Relaxed structures: Hf4MoSi3

Biaxial strain was applied to Hf4MoSi3 in the (110) plane. Positive strain is tensile. Indices refer to the conventional cell of the ordered crystal (I4/mcm). The atoms and the rest of the lattice relaxed, so that the only stress is the imposed one.

Hf4MoSi3 (I4/mcm), -0.8% biaxial strain in the (110) plane, relaxed in r2SCAN (VASP):
{"group": "Fmmm", "cell": {"a": 5.146, "b": 14.441, "c": 14.617}, "sites": [["Hf", "16m", 0, 0.1008, 0.3195], ["Hf", "16m", 0, 0.1811, 0.1009], ["Mo", "8g", 0.2491, 0, 0], ["Si", "8f", 0.25, 0.25, 0.25], ["Si", "8h", 0, 0.1552, 0.5], ["Si", "8i", 0, 0, 0.1551]]}

Hf4MoSi3 (I4/mcm), -0.8% biaxial strain in the (110) plane, relaxed in PBEsol (GPAW):
{"group": "Fmmm", "cell": {"a": 5.114, "b": 14.408, "c": 14.586}, "sites": [["Hf", "16m", 0, 0.1005, 0.3197], ["Hf", "16m", 0, 0.1809, 0.1006], ["Mo", "8g", 0.249, 0, 0], ["Si", "8f", 0.25, 0.25, 0.25], ["Si", "8h", 0, 0.1551, 0.5], ["Si", "8i", 0, 0, 0.155]]}

Hf4MoSi3 (I4/mcm), +0.8% biaxial strain in the (110) plane, relaxed in r2SCAN (VASP):
{"group": "Fmmm", "cell": {"a": 5.229, "b": 14.498, "c": 14.674}, "sites": [["Hf", "16m", 0, 0.1011, 0.3195], ["Hf", "16m", 0, 0.1811, 0.1011], ["Mo", "8g", 0.2489, 0, 0], ["Si", "8f", 0.25, 0.25, 0.25], ["Si", "8h", 0, 0.155, 0.5], ["Si", "8i", 0, 0, 0.155]]}

Hf4MoSi3 (I4/mcm), +0.8% biaxial strain in the (110) plane, relaxed in PBEsol (GPAW):
{"group": "Fmmm", "cell": {"a": 5.196, "b": 14.464, "c": 14.64}, "sites": [["Hf", "16m", 0, 0.1008, 0.1803], ["Hf", "16m", 0, 0.1809, 0.3991], ["Mo", "8g", 0.2489, 0, 0.5], ["Si", "8f", 0.25, 0.25, 0.25], ["Si", "8h", 0, 0.1548, 0], ["Si", "8i", 0, 0, 0.3453]]}

Hf4MoSi3 (I4/mcm), +1.6% biaxial strain in the (110) plane, relaxed in r2SCAN (VASP):
{"group": "Fmmm", "cell": {"a": 5.27, "b": 14.44, "c": 14.79}, "sites": [["Hf", "16m", 0, 0.1012, 0.3199], ["Hf", "16m", 0, 0.1813, 0.1013], ["Mo", "8g", 0.2477, 0, 0], ["Si", "8f", 0.25, 0.25, 0.25], ["Si", "8h", 0, 0.155, 0.5], ["Si", "8i", 0, 0, 0.1549]]}

Hf4MoSi3 (I4/mcm), +1.6% biaxial strain in the (110) plane, relaxed in PBEsol (GPAW):
{"group": "Fmmm", "cell": {"a": 5.237, "b": 14.404, "c": 14.757}, "sites": [["Hf", "16m", 0, 0.1009, 0.3201], ["Hf", "16m", 0, 0.1812, 0.101], ["Mo", "8g", 0.2476, 0, 0], ["Si", "8f", 0.25, 0.25, 0.25], ["Si", "8h", 0, 0.1547, 0.5], ["Si", "8i", 0, 0, 0.1546]]}

Hf4MoSi3 (I4/mcm), +1.6% biaxial strain in the (110) plane, other dimensions held, relaxed in r2SCAN (VASP):
{"group": "Fmmm", "cell": {"a": 5.27, "b": 14.558, "c": 14.79}, "sites": [["Hf", "16m", 0, 0.1012, 0.3196], ["Hf", "16m", 0, 0.1812, 0.1013], ["Mo", "8g", 0.2485, 0, 0], ["Si", "8f", 0.25, 0.25, 0.25], ["Si", "8h", 0, 0.1548, 0.5], ["Si", "8i", 0, 0, 0.1547]]}

Hf4MoSi3 (I4/mcm), +1.6% biaxial strain in the (110) plane, other dimensions held, relaxed in PBEsol (GPAW):
{"group": "Fmmm", "cell": {"a": 5.237, "b": 14.524, "c": 14.757}, "sites": [["Hf", "16m", 0, 0.1009, 0.3198], ["Hf", "16m", 0, 0.181, 0.101], ["Mo", "8g", 0.2484, 0, 0], ["Si", "8f", 0.25, 0.25, 0.25], ["Si", "8h", 0, 0.1545, 0.5], ["Si", "8i", 0, 0, 0.1545]]}
